Relaxed structures from a DFT study of Mo on Si's site at the Si core of the basal 90° Shockley partial in SiC (P63mc)

They can include metastable forms and reference structures, such as a clean host or a free molecule. Learned potentials proposed many of the starting structures, and made any amorphous part.

The defect in the dipole's cell (C448MoSi447, charge +1, net moment 1 μB), relaxed in r2SCAN:
896
Lattice="19.5527 -20.1928 -1.5565 17.7566 20.1928 1.5522 0 0 12.3107" pbc="T T T"
Si 8.974 -2.387 -0.185
C 8.889 -5.505 -0.063
Si 30.429 -2.091 -0.058
C 17.586 -17.962 -0.014
Si 19.378 -17.34 -0.009
C 19.459 -15.448 -0.01
Si 15.946 -14.789 -0.011
Si 21.247 -14.823 -0.011
C 15.972 -12.902 -0.011
C 21.284 -12.921 -0.013
Si 14.207 -12.273 -0.012
Si 19.513 -12.288 -0.012
Si 24.853 -12.311 -0.02
C 14.203 -10.401 -0.013
C 19.519 -10.396 -0.012
C 24.864 -10.397 -0.014
Si 12.427 -9.79 -0.014
Si 17.74 -9.765 -0.011
Si 23.079 -9.761 -0.012
Si 28.433 -9.761 -0.015
C 12.409 -7.917 -0.019
C 17.716 -7.873 -0.011
C 23.068 -7.85 -0.009
C 28.441 -7.824 -0.008
Si 8.882 -7.354 -0.035
Si 14.167 -7.283 -0.012
Si 19.483 -7.243 -0.01
Si 24.846 -7.211 -0.011
Si 30.237 -7.207 -0.017
C 14.126 -5.406 -0.009
C 19.428 -5.353 -0.008
C 24.807 -5.301 -0.006
C 30.264 -5.281 -0.022
Si 10.642 -4.887 -0.019
Si 5.41 -4.813 -0.022
Si 15.868 -4.749 -0.007
Si 21.189 -4.71 -0.01
Si 26.588 -4.653 0.003
Si 32.094 -4.686 -0.015
C 10.652 -3.056 -0.009
C 5.493 -2.927 -0.019
C 15.768 -2.857 0
C 21.072 -2.814 -0.013
C 32.195 -2.78 -0.028
C 26.471 -2.739 0.018
Si 13.984 -2.254 0.003
Si 3.794 -2.238 0.01
Si 19.252 -2.199 -0.006
Si 24.582 -2.12 -0.008
C 13.782 -0.366 0.027
C 19.05 -0.313 -0.003
C 36.019 -0.302 -0.006
C 4.058 -0.346 0.071
Si 5.936 0.243 0.122
Si 11.989 0.229 0.07
Si 27.184 0.528 0.357
Si 9.405 0.204 1.201
C 8.072 -3.029 1.362
Si 25.08 0.529 1.413
C 8.968 2.096 1.413
C 20.237 -17.979 1.533
C 22.123 -15.465 1.529
C 16.811 -15.429 1.527
Si 23.922 -14.851 1.522
Si 18.589 -14.806 1.527
C 13.326 -12.882 1.528
C 18.624 -12.911 1.527
C 23.954 -12.939 1.521
Si 16.858 -12.279 1.527
Si 22.178 -12.297 1.525
C 11.548 -10.411 1.526
C 16.858 -10.397 1.527
C 22.188 -10.396 1.527
C 27.539 -10.406 1.522
Si 9.771 -9.808 1.523
Si 15.082 -9.776 1.527
Si 20.405 -9.764 1.528
Si 25.759 -9.757 1.525
C 9.763 -7.944 1.511
C 15.059 -7.893 1.525
C 20.385 -7.864 1.529
C 25.76 -7.827 1.53
Si 11.527 -7.325 1.525
Si 16.819 -7.257 1.529
Si 22.158 -7.231 1.529
Si 27.547 -7.189 1.535
C 6.257 -5.457 1.515
C 11.506 -5.465 1.529
C 16.766 -5.372 1.531
C 22.107 -5.335 1.531
C 27.549 -5.231 1.547
Si 8.029 -4.878 1.457
Si 13.238 -4.787 1.529
Si 18.518 -4.727 1.531
Si 23.875 -4.685 1.533
Si 29.404 -4.663 1.534
C 2.893 -2.872 1.541
C 13.165 -2.896 1.541
C 18.404 -2.834 1.534
C 23.752 -2.788 1.533
C 29.587 -2.753 1.522
Si 6.374 -2.359 1.526
Si 11.394 -2.311 1.525
Si 16.602 -2.216 1.541
Si 21.913 -2.177 1.532
Si 33.139 -2.168 1.525
C 21.687 -0.294 1.53
C 33.371 -0.276 1.501
Si 19.884 0.329 1.539
Si 35.176 0.341 1.524
Si 29.982 0.442 1.524
C 14.38 2.179 1.55
C 19.722 2.22 1.541
Si 5.186 2.797 1.544
Si 10.752 2.758 1.515
Si 16.151 2.822 1.545
Si 21.464 2.866 1.54
Si 31.878 2.91 1.543
C 5.251 4.698 1.535
C 10.688 4.661 1.53
C 16.067 4.713 1.542
C 21.395 4.748 1.545
C 31.928 4.788 1.543
Si 7.058 5.308 1.508
Si 12.469 5.316 1.539
Si 17.836 5.356 1.542
Si 28.427 5.459 1.548
C 7.078 7.231 1.527
C 12.443 7.229 1.54
C 17.798 7.251 1.543
C 23.118 7.28 1.547
C 28.426 7.32 1.543
Si 10.655 7.854 1.537
Si 16.013 7.87 1.543
Si 21.341 7.887 1.544
Si 26.65 7.915 1.548
C 10.658 9.776 1.542
C 16.007 9.766 1.543
C 21.329 9.764 1.542
C 26.643 9.774 1.538
Si 14.231 10.403 1.543
Si 19.558 10.395 1.543
Si 24.867 10.382 1.54
C 24.865 12.249 1.535
C 14.252 12.311 1.546
C 19.573 12.286 1.544
Si 16.043 12.929 1.546
Si 21.348 12.898 1.542
C 16.099 14.825 1.548
C 21.391 14.78 1.543
Si 17.898 15.45 1.549
Mo 27.654 -2.13 1.607
C 11.154 -0.421 1.592
C 1.35 -0.316 1.551
C 16.387 -0.331 1.558
Si 3.158 0.303 1.567
Si 14.566 0.285 1.583
C 3.357 2.195 1.551
C 30.102 2.31 1.557
C 24.915 2.377 1.552
Si 26.666 2.985 1.602
C 26.668 4.838 1.574
Si 23.145 5.403 1.551
C 18.012 17.346 1.555
Si 16.268 17.996 1.55
C 28.218 -0.206 1.748
C 6.747 -0.523 1.758
C 8.278 -0.527 2.471
Si 8.808 -2.358 2.905
Si 8.881 -7.341 3.045
C 8.877 -5.481 3.02
Si 10.616 -4.832 3.049
C 24.398 -0.239 3.005
C 30.834 -0.237 3.022
Si 7.943 2.719 2.971
C 7.955 4.643 3.026
C 17.581 -17.962 3.067
Si 19.374 -17.339 3.07
C 19.456 -15.447 3.067
Si 15.954 -14.778 3.067
Si 21.245 -14.822 3.066
C 15.977 -12.896 3.067
C 21.283 -12.92 3.065
Si 14.209 -12.275 3.068
Si 19.511 -12.288 3.066
Si 24.855 -12.313 3.058
C 14.205 -10.404 3.066
C 19.518 -10.396 3.067
C 24.866 -10.398 3.063
Si 12.43 -9.795 3.064
Si 17.739 -9.767 3.067
Si 23.081 -9.761 3.066
Si 28.433 -9.761 3.064
C 12.415 -7.927 3.059
C 17.715 -7.875 3.068
C 23.069 -7.849 3.068
C 28.441 -7.824 3.073
Si 14.169 -7.284 3.063
Si 19.482 -7.244 3.069
Si 24.849 -7.21 3.07
Si 30.237 -7.208 3.076
C 14.129 -5.407 3.064
C 19.426 -5.354 3.071
C 24.813 -5.298 3.072
C 30.266 -5.284 3.086
Si 5.411 -4.819 3.064
Si 15.868 -4.747 3.07
Si 21.187 -4.712 3.071
Si 26.595 -4.651 3.103
Si 32.1 -4.695 3.076
C 5.498 -2.941 3.072
C 10.574 -2.937 3.056
C 15.765 -2.853 3.078
C 21.066 -2.818 3.072
C 32.213 -2.799 3.086
Si 3.789 -2.248 3.08
Si 13.975 -2.247 3.085
Si 19.249 -2.2 3.074
Si 24.611 -2.118 3.061
Si 30.465 -2.098 3.09
C 13.696 -0.365 3.14
C 3.976 -0.35 3.11
C 19.041 -0.315 3.073
C 36.008 -0.3 3.076
Si 5.769 0.24 3.146
Si 0.513 0.323 3.094
Si 17.24 0.312 3.085
Si 22.538 0.363 3.051
Si 32.586 0.371 3.053
C 6.071 2.132 3.067
C 11.661 2.121 3.086
C 17.068 2.205 3.082
C 22.352 2.246 3.081
C 32.72 2.261 3.077
C 27.535 2.365 3.149
Si 2.493 2.831 3.093
Si 13.451 2.783 3.089
Si 18.821 2.844 3.079
Si 24.069 2.928 3.101
Si 34.497 2.876 3.077
Si 29.287 3.005 3.095
C 13.376 4.683 3.08
C 18.74 4.73 3.08
C 24.031 4.796 3.1
C 29.302 4.851 3.083
Si 9.759 5.279 3.064
Si 15.156 5.336 3.082
Si 20.498 5.374 3.082
Si 25.782 5.442 3.106
Si 31.074 5.44 3.082
C 9.758 7.21 3.075
C 15.122 7.24 3.082
C 20.463 7.261 3.082
C 25.77 7.307 3.09
Si 7.978 7.862 3.069
Si 13.333 7.861 3.081
Si 18.682 7.878 3.081
Si 23.993 7.902 3.085
Si 29.31 7.92 3.082
C 13.332 9.769 3.083
C 18.672 9.765 3.082
C 23.983 9.767 3.079
Si 11.554 10.419 3.081
Si 16.899 10.399 3.082
Si 22.211 10.389 3.081
C 11.569 12.347 3.085
C 16.92 12.298 3.084
C 22.217 12.269 3.08
Si 18.702 12.917 3.084
Si 23.99 12.867 3.073
Si 13.37 12.952 3.084
C 18.756 14.808 3.086
C 13.415 14.856 3.085
Si 20.543 15.427 3.084
Si 15.23 15.468 3.087
C 15.341 17.367 3.088
Si 18.919 17.98 3.094
C 26.471 -2.724 3.153
Si 11.818 0.22 3.187
Si 27.907 0.571 3.495
Si 8.34 0.213 4.293
C 8.058 -3.008 4.496
Si 29.997 0.547 4.492
C 8.797 2.082 4.502
C 20.236 -17.977 4.607
C 22.122 -15.464 4.603
C 16.807 -15.433 4.606
Si 18.587 -14.808 4.607
Si 23.922 -14.849 4.597
C 13.323 -12.889 4.607
C 18.623 -12.913 4.606
C 23.954 -12.937 4.597
Si 16.857 -12.28 4.607
Si 22.178 -12.296 4.603
C 11.549 -10.411 4.603
C 16.858 -10.397 4.607
C 22.189 -10.395 4.605
C 27.539 -10.408 4.599
Si 9.772 -9.809 4.598
Si 15.082 -9.774 4.605
Si 20.406 -9.763 4.606
Si 25.759 -9.757 4.604
C 9.764 -7.947 4.584
C 15.058 -7.891 4.604
C 20.387 -7.862 4.607
C 25.758 -7.831 4.608
Si 11.526 -7.323 4.589
Si 16.819 -7.256 4.606
Si 22.162 -7.227 4.608
Si 27.542 -7.187 4.617
C 6.258 -5.464 4.597
C 11.505 -5.459 4.582
C 16.765 -5.372 4.609
C 22.114 -5.329 4.61
C 27.533 -5.249 4.632
Si 8.021 -4.869 4.556
Si 13.244 -4.798 4.603
Si 18.517 -4.727 4.61
Si 23.885 -4.674 4.612
Si 29.339 -4.608 4.61
C 2.896 -2.866 4.621
C 13.179 -2.918 4.613
C 18.403 -2.834 4.613
C 23.774 -2.771 4.612
C 29.337 -2.626 4.596
Si 11.413 -2.364 4.626
Si 6.378 -2.299 4.608
Si 16.603 -2.217 4.617
Si 21.922 -2.174 4.609
Si 33.15 -2.171 4.617
C 1.365 -0.317 4.641
C 16.401 -0.331 4.624
C 21.685 -0.294 4.582
C 33.371 -0.279 4.609
Si 14.591 0.288 4.64
Si 19.882 0.329 4.603
Si 35.172 0.341 4.618
Si 25.11 0.388 4.603
C 3.372 2.189 4.635
C 14.396 2.181 4.623
C 19.717 2.22 4.617
C 24.959 2.282 4.632
C 30.149 2.394 4.624
Si 10.683 2.685 4.598
Si 5.206 2.782 4.628
Si 16.158 2.825 4.621
Si 21.458 2.866 4.618
Si 31.902 2.943 4.62
C 10.655 4.621 4.61
C 5.258 4.688 4.615
C 16.071 4.715 4.619
C 21.392 4.75 4.621
C 26.664 4.829 4.648
C 31.944 4.811 4.619
Si 7.065 5.294 4.588
Si 12.452 5.296 4.616
Si 17.839 5.357 4.62
Si 23.139 5.415 4.627
Si 28.427 5.449 4.632
C 7.081 7.223 4.604
C 12.435 7.218 4.618
C 17.799 7.252 4.62
C 23.115 7.288 4.624
C 28.426 7.314 4.623
Si 10.653 7.855 4.614
Si 16.014 7.871 4.62
Si 21.339 7.89 4.621
Si 26.651 7.914 4.626
C 10.657 9.776 4.618
C 16.007 9.766 4.621
C 21.327 9.766 4.62
C 26.643 9.772 4.616
Si 14.231 10.405 4.62
Si 19.557 10.396 4.621
Si 24.868 10.383 4.617
C 14.252 12.314 4.622
C 19.572 12.286 4.622
C 24.866 12.253 4.612
Si 16.044 12.93 4.623
Si 21.347 12.897 4.62
C 16.099 14.826 4.625
C 21.39 14.778 4.621
Si 17.897 15.451 4.626
C 18.011 17.35 4.632
Si 16.265 17.996 4.631
Si 27.374 -2.058 4.7
C 6.595 -0.403 4.687
Si 3.185 0.298 4.667
Si 26.668 2.971 4.678
C 11.023 -0.534 4.836
C 26.89 -0.236 4.804
C 9.482 -0.555 5.513
Si 8.974 -2.387 5.97
C 17.585 -17.964 6.142
Si 19.377 -17.341 6.147
C 19.458 -15.448 6.145
Si 15.942 -14.793 6.144
Si 21.247 -14.824 6.144
C 15.97 -12.904 6.144
C 21.284 -12.921 6.142
Si 14.206 -12.273 6.144
Si 19.513 -12.288 6.144
Si 24.853 -12.311 6.136
C 14.203 -10.402 6.143
C 19.519 -10.396 6.144
C 24.864 -10.398 6.141
Si 12.427 -9.79 6.141
Si 17.74 -9.766 6.144
Si 23.081 -9.758 6.143
Si 28.433 -9.764 6.14
C 12.409 -7.917 6.136
C 17.716 -7.873 6.145
C 23.072 -7.845 6.146
C 28.442 -7.832 6.147
Si 8.882 -7.354 6.12
Si 14.167 -7.283 6.143
Si 19.483 -7.243 6.146
Si 24.853 -7.202 6.148
Si 30.235 -7.207 6.139
C 8.889 -5.505 6.092
C 14.125 -5.406 6.146
C 19.428 -5.352 6.148
C 30.261 -5.286 6.134
Si 10.642 -4.887 6.136
Si 5.41 -4.813 6.134
Si 15.868 -4.748 6.149
Si 21.189 -4.709 6.148
Si 32.086 -4.69 6.144
C 10.652 -3.056 6.146
C 5.493 -2.927 6.136
C 21.07 -2.813 6.149
C 32.169 -2.782 6.138
Si 30.384 -2.107 6.13
C 24.229 -0.263 6.105
C 30.655 -0.217 6.087
Si 22.482 0.351 6.13
Si 32.512 0.375 6.129
C 11.688 2.122 6.141
Si 7.955 2.723 6.09
C 7.959 4.646 6.125
Si 9.76 5.283 6.144
Si 7.979 7.862 6.146
C 24.823 -5.286 6.152
Si 26.612 -4.625 6.191
C 15.768 -2.857 6.156
Si 13.983 -2.254 6.158
Si 3.795 -2.238 6.166
Si 19.251 -2.198 6.152
Si 24.624 -2.117 6.17
C 13.782 -0.366 6.182
C 4.059 -0.346 6.226
C 19.049 -0.313 6.153
C 36.018 -0.303 6.151
Si 11.989 0.229 6.226
Si 0.508 0.324 6.168
Si 17.235 0.312 6.166
C 6.102 2.141 6.183
C 17.065 2.204 6.162
C 22.344 2.244 6.152
C 27.517 2.35 6.227
C 32.705 2.259 6.156
Si 2.49 2.834 6.167
Si 13.463 2.795 6.153
Si 18.821 2.842 6.159
Si 24.063 2.934 6.155
Si 34.489 2.871 6.159
Si 29.271 2.95 6.178
C 13.381 4.689 6.155
C 18.74 4.729 6.159
C 24.028 4.8 6.159
C 29.295 4.82 6.169
Si 15.159 5.339 6.156
Si 20.499 5.373 6.161
Si 25.782 5.441 6.181
Si 31.066 5.428 6.16
C 9.759 7.212 6.152
C 15.123 7.241 6.158
C 20.463 7.261 6.161
C 25.769 7.306 6.167
Si 13.334 7.86 6.156
Si 18.683 7.878 6.16
Si 23.993 7.902 6.163
Si 29.31 7.921 6.16
C 13.334 9.767 6.158
C 18.672 9.765 6.16
C 23.983 9.767 6.157
Si 11.556 10.414 6.159
Si 16.899 10.399 6.16
Si 22.211 10.389 6.158
C 11.575 12.335 6.163
C 16.919 12.298 6.162
C 22.217 12.268 6.158
Si 13.373 12.948 6.164
Si 18.702 12.918 6.161
Si 23.991 12.864 6.152
C 13.422 14.849 6.168
C 18.756 14.809 6.164
Si 20.543 15.429 6.163
Si 15.233 15.466 6.167
C 15.348 17.365 6.172
Si 18.92 17.98 6.175
C 26.557 -2.689 6.257
Si 5.936 0.243 6.278
Si 27.167 0.538 6.537
Si 9.405 0.204 7.356
C 8.073 -3.029 7.518
Si 8.029 -4.878 7.612
Si 25.073 0.533 7.561
C 8.968 2.096 7.568
C 20.237 -17.979 7.688
C 22.123 -15.465 7.684
C 16.809 -15.431 7.682
Si 23.922 -14.851 7.677
Si 18.588 -14.807 7.682
C 13.326 -12.882 7.683
C 18.624 -12.912 7.682
C 23.954 -12.939 7.676
Si 16.857 -12.28 7.682
Si 22.179 -12.296 7.681
C 11.548 -10.411 7.681
C 16.858 -10.398 7.682
C 22.189 -10.395 7.682
C 27.539 -10.408 7.678
Si 9.771 -9.808 7.679
Si 15.082 -9.776 7.682
Si 20.406 -9.763 7.683
Si 25.759 -9.757 7.68
C 9.763 -7.944 7.666
C 15.059 -7.894 7.681
C 20.387 -7.863 7.685
C 25.76 -7.832 7.685
Si 11.527 -7.325 7.681
Si 16.819 -7.257 7.684
Si 22.161 -7.228 7.685
Si 27.547 -7.193 7.69
C 6.257 -5.457 7.671
C 11.506 -5.465 7.684
C 16.766 -5.372 7.687
C 22.111 -5.332 7.687
C 27.555 -5.27 7.702
Si 13.238 -4.787 7.684
Si 18.517 -4.727 7.687
Si 23.882 -4.679 7.689
Si 29.385 -4.658 7.688
C 2.894 -2.872 7.696
C 13.164 -2.896 7.696
C 18.401 -2.834 7.69
C 23.765 -2.784 7.691
C 29.456 -2.759 7.687
Si 6.374 -2.359 7.681
Si 11.393 -2.311 7.681
Si 16.601 -2.216 7.697
Si 21.924 -2.176 7.688
Si 33.126 -2.172 7.682
C 11.154 -0.421 7.747
C 1.351 -0.317 7.706
C 16.387 -0.331 7.714
C 21.688 -0.294 7.686
C 33.369 -0.28 7.658
Si 3.158 0.303 7.723
Si 14.566 0.285 7.738
Si 19.886 0.329 7.696
Si 35.172 0.339 7.681
Si 29.933 0.398 7.682
C 3.357 2.195 7.706
C 14.38 2.179 7.705
C 19.723 2.22 7.697
C 30.087 2.289 7.714
C 24.911 2.383 7.707
Si 5.186 2.797 7.699
Si 10.752 2.758 7.67
Si 16.151 2.822 7.701
Si 21.465 2.865 7.695
Si 31.864 2.898 7.7
C 5.251 4.698 7.69
C 10.688 4.661 7.686
C 16.067 4.713 7.697
C 21.396 4.748 7.7
C 26.666 4.844 7.729
C 31.923 4.781 7.698
Si 7.058 5.308 7.663
Si 12.469 5.316 7.694
Si 17.836 5.356 7.698
Si 23.145 5.403 7.706
Si 28.427 5.46 7.703
C 7.078 7.231 7.682
C 12.444 7.228 7.696
C 17.798 7.251 7.698
C 23.119 7.28 7.702
C 28.426 7.321 7.698
Si 10.655 7.854 7.693
Si 16.013 7.87 7.698
Si 21.341 7.887 7.699
Si 26.65 7.915 7.703
C 10.658 9.774 7.697
C 16.007 9.765 7.699
C 21.329 9.764 7.697
C 26.643 9.774 7.693
Si 14.231 10.402 7.699
Si 19.558 10.395 7.698
Si 24.866 10.382 7.695
C 24.865 12.249 7.69
C 14.253 12.31 7.702
C 19.573 12.286 7.699
Si 16.043 12.929 7.702
Si 21.348 12.898 7.697
C 16.099 14.824 7.705
C 21.391 14.779 7.698
Si 17.897 15.449 7.705
C 18.012 17.346 7.711
Si 16.268 17.995 7.709
Si 27.664 -2.094 7.764
Si 26.662 2.992 7.757
C 6.747 -0.523 7.913
C 28.161 -0.241 7.894
C 8.278 -0.527 8.626
Si 8.808 -2.358 9.061
Si 7.943 2.719 9.127
C 17.581 -17.962 9.22
Si 19.374 -17.339 9.224
C 19.456 -15.447 9.222
Si 15.954 -14.779 9.222
Si 21.245 -14.822 9.221
C 15.977 -12.896 9.222
C 21.283 -12.92 9.219
Si 14.209 -12.275 9.223
Si 19.511 -12.288 9.221
Si 24.855 -12.313 9.213
C 14.205 -10.404 9.222
C 19.518 -10.396 9.222
C 24.866 -10.399 9.219
Si 12.43 -9.795 9.219
Si 17.739 -9.767 9.222
Si 23.082 -9.759 9.221
Si 28.433 -9.763 9.219
C 12.415 -7.927 9.215
C 17.715 -7.875 9.223
C 23.072 -7.846 9.223
C 28.442 -7.833 9.228
Si 8.881 -7.341 9.2
Si 14.169 -7.284 9.218
Si 19.482 -7.244 9.223
Si 24.853 -7.204 9.223
Si 30.235 -7.207 9.23
C 8.877 -5.481 9.175
C 14.129 -5.407 9.219
C 19.426 -5.354 9.225
C 24.826 -5.291 9.224
C 30.262 -5.287 9.24
Si 5.411 -4.819 9.22
Si 10.616 -4.832 9.204
Si 15.868 -4.747 9.226
Si 21.187 -4.711 9.224
Si 32.092 -4.697 9.229
Si 26.616 -4.628 9.226
C 5.499 -2.941 9.228
C 10.574 -2.937 9.211
C 15.764 -2.853 9.233
C 21.065 -2.818 9.222
C 32.188 -2.8 9.233
C 26.566 -2.694 9.225
Si 3.79 -2.248 9.236
Si 13.974 -2.248 9.24
Si 19.249 -2.2 9.228
Si 24.668 -2.123 9.197
Si 30.42 -2.109 9.22
C 19.042 -0.315 9.228
C 36.009 -0.301 9.23
C 24.407 -0.241 9.157
C 30.825 -0.247 9.172
Si 0.513 0.322 9.248
Si 17.241 0.312 9.241
Si 22.546 0.36 9.205
Si 32.573 0.365 9.207
C 6.071 2.131 9.222
C 11.661 2.121 9.241
C 17.068 2.205 9.237
C 22.353 2.245 9.237
C 32.715 2.257 9.232
Si 2.493 2.831 9.248
Si 13.451 2.783 9.245
Si 18.822 2.844 9.234
Si 34.492 2.874 9.231
Si 29.28 3.003 9.247
C 7.955 4.643 9.181
C 13.377 4.682 9.235
C 18.74 4.73 9.236
C 29.301 4.852 9.238
Si 9.759 5.279 9.22
Si 15.156 5.336 9.237
Si 20.499 5.374 9.238
Si 31.073 5.439 9.237
C 9.759 7.21 9.23
C 15.122 7.24 9.237
C 20.463 7.261 9.238
C 25.77 7.308 9.246
Si 7.978 7.862 9.225
Si 13.333 7.861 9.237
Si 18.683 7.878 9.237
Si 23.993 7.903 9.241
Si 29.31 7.92 9.237
C 13.332 9.769 9.238
C 18.672 9.765 9.237
C 23.983 9.768 9.235
Si 11.554 10.419 9.236
Si 16.9 10.399 9.238
Si 22.211 10.389 9.236
C 11.569 12.346 9.24
C 16.92 12.297 9.239
C 22.217 12.269 9.235
Si 18.702 12.917 9.239
Si 23.99 12.867 9.229
Si 13.369 12.951 9.239
C 18.757 14.807 9.242
C 13.414 14.853 9.24
Si 20.543 15.427 9.24
Si 15.228 15.467 9.242
C 15.334 17.367 9.244
Si 18.92 17.979 9.25
C 13.696 -0.365 9.295
C 3.976 -0.35 9.265
Si 5.769 0.24 9.301
Si 11.818 0.22 9.342
C 27.53 2.375 9.303
Si 24.068 2.929 9.256
C 24.031 4.798 9.256
Si 25.782 5.444 9.262
Si 27.881 0.566 9.596
Si 8.34 0.213 10.448
Si 29.978 0.549 10.626
C 9.764 -7.947 10.739
Si 11.526 -7.323 10.744
C 11.505 -5.459 10.737
Si 8.021 -4.869 10.711
C 8.058 -3.008 10.651
C 23.778 -2.773 10.741
C 21.69 -0.294 10.737
C 8.797 2.082 10.658
Si 7.065 5.294 10.743
C 20.236 -17.977 10.762
C 22.122 -15.463 10.759
C 16.809 -15.431 10.761
Si 18.589 -14.807 10.762
Si 23.922 -14.849 10.752
C 13.323 -12.888 10.762
C 18.624 -12.912 10.761
C 23.954 -12.938 10.752
Si 16.858 -12.279 10.761
Si 22.178 -12.297 10.757
C 11.548 -10.411 10.758
C 16.858 -10.397 10.761
C 22.189 -10.396 10.759
C 27.539 -10.408 10.755
Si 9.772 -9.809 10.754
Si 15.082 -9.774 10.76
Si 20.406 -9.763 10.76
Si 25.759 -9.757 10.757
C 15.058 -7.891 10.759
C 20.387 -7.862 10.762
C 25.758 -7.832 10.763
Si 16.819 -7.257 10.761
Si 22.161 -7.228 10.762
Si 27.542 -7.187 10.764
C 6.258 -5.464 10.752
C 16.765 -5.372 10.764
C 22.114 -5.33 10.762
C 27.532 -5.252 10.774
Si 13.244 -4.798 10.758
Si 18.517 -4.727 10.764
Si 23.885 -4.677 10.757
Si 29.339 -4.607 10.763
C 2.896 -2.866 10.776
C 13.179 -2.918 10.768
C 18.402 -2.835 10.767
C 29.338 -2.626 10.764
Si 11.412 -2.364 10.781
Si 6.378 -2.299 10.764
Si 16.603 -2.217 10.772
Si 21.925 -2.175 10.752
Si 33.15 -2.171 10.755
Si 27.372 -2.065 10.809
C 6.595 -0.403 10.843
C 1.365 -0.317 10.796
C 16.401 -0.331 10.779
C 33.371 -0.279 10.76
Si 3.186 0.298 10.822
Si 14.591 0.287 10.795
Si 19.885 0.329 10.758
Si 35.172 0.341 10.771
Si 25.114 0.388 10.751
C 3.372 2.189 10.79
C 14.396 2.181 10.778
C 19.718 2.22 10.772
C 24.96 2.282 10.788
C 30.147 2.395 10.775
Si 10.683 2.685 10.754
Si 5.206 2.782 10.783
Si 16.158 2.825 10.776
Si 21.459 2.866 10.772
Si 31.9 2.942 10.771
Si 26.67 2.972 10.829
C 10.655 4.621 10.765
C 5.258 4.688 10.77
C 16.071 4.715 10.775
C 21.393 4.749 10.776
C 26.664 4.83 10.805
C 31.944 4.811 10.774
Si 12.452 5.296 10.771
Si 17.839 5.357 10.775
Si 23.139 5.415 10.783
Si 28.427 5.45 10.786
C 7.081 7.223 10.76
C 12.436 7.217 10.773
C 17.799 7.252 10.776
C 23.115 7.288 10.78
C 28.426 7.315 10.778
Si 10.653 7.854 10.77
Si 16.014 7.871 10.775
Si 21.339 7.89 10.777
Si 26.651 7.914 10.782
C 10.658 9.774 10.774
C 16.007 9.766 10.776
C 21.327 9.765 10.775
C 26.643 9.772 10.771
Si 14.231 10.404 10.776
Si 19.557 10.396 10.776
Si 24.868 10.384 10.772
C 14.252 12.313 10.778
C 19.572 12.286 10.777
C 24.866 12.253 10.767
Si 16.043 12.93 10.778
Si 21.347 12.897 10.775
C 16.099 14.825 10.779
C 21.39 14.778 10.777
Si 17.897 15.451 10.781
C 18.012 17.349 10.786
Si 16.265 17.996 10.782
C 26.894 -0.239 10.948
C 11.023 -0.534 10.991
C 9.482 -0.555 11.668
C 30.657 -0.203 12.234
Si 7.954 2.723 12.246
C 24.238 -0.263 12.261
Si 0.508 0.324 12.322
Si 17.235 0.312 12.321
Si 22.483 0.353 12.286
Si 32.521 0.382 12.278
C 6.101 2.141 12.339
C 11.688 2.122 12.297
C 17.065 2.204 12.318
C 22.345 2.245 12.308
C 32.708 2.263 12.31
Si 2.49 2.834 12.322
Si 13.463 2.795 12.308
Si 18.821 2.842 12.314
Si 24.065 2.932 12.31
Si 34.493 2.873 12.312
Si 29.277 2.955 12.327
C 7.959 4.646 12.281
C 13.381 4.689 12.311
C 18.74 4.729 12.315
C 24.029 4.798 12.315
C 29.295 4.822 12.324
Si 9.76 5.283 12.3
Si 15.159 5.339 12.312
Si 20.499 5.373 12.316
Si 25.782 5.44 12.337
Si 31.067 5.43 12.314
C 9.759 7.212 12.307
C 15.123 7.241 12.313
C 20.463 7.261 12.316
C 25.77 7.306 12.323
Si 7.979 7.862 12.302
Si 13.334 7.86 12.311
Si 18.682 7.878 12.315
Si 23.993 7.902 12.318
Si 29.31 7.921 12.315
C 13.334 9.767 12.313
C 18.672 9.765 12.315
C 23.983 9.767 12.312
Si 11.556 10.414 12.314
Si 16.899 10.399 12.315
Si 22.211 10.389 12.314
C 11.575 12.335 12.318
C 16.919 12.298 12.317
C 22.217 12.268 12.313
Si 13.373 12.948 12.318
Si 18.702 12.918 12.316
Si 23.991 12.864 12.308
C 13.422 14.849 12.321
C 18.756 14.809 12.319
Si 20.543 15.429 12.318
Si 15.233 15.466 12.319
C 15.349 17.365 12.32
Si 18.92 17.98 12.329
C 27.523 2.348 12.382
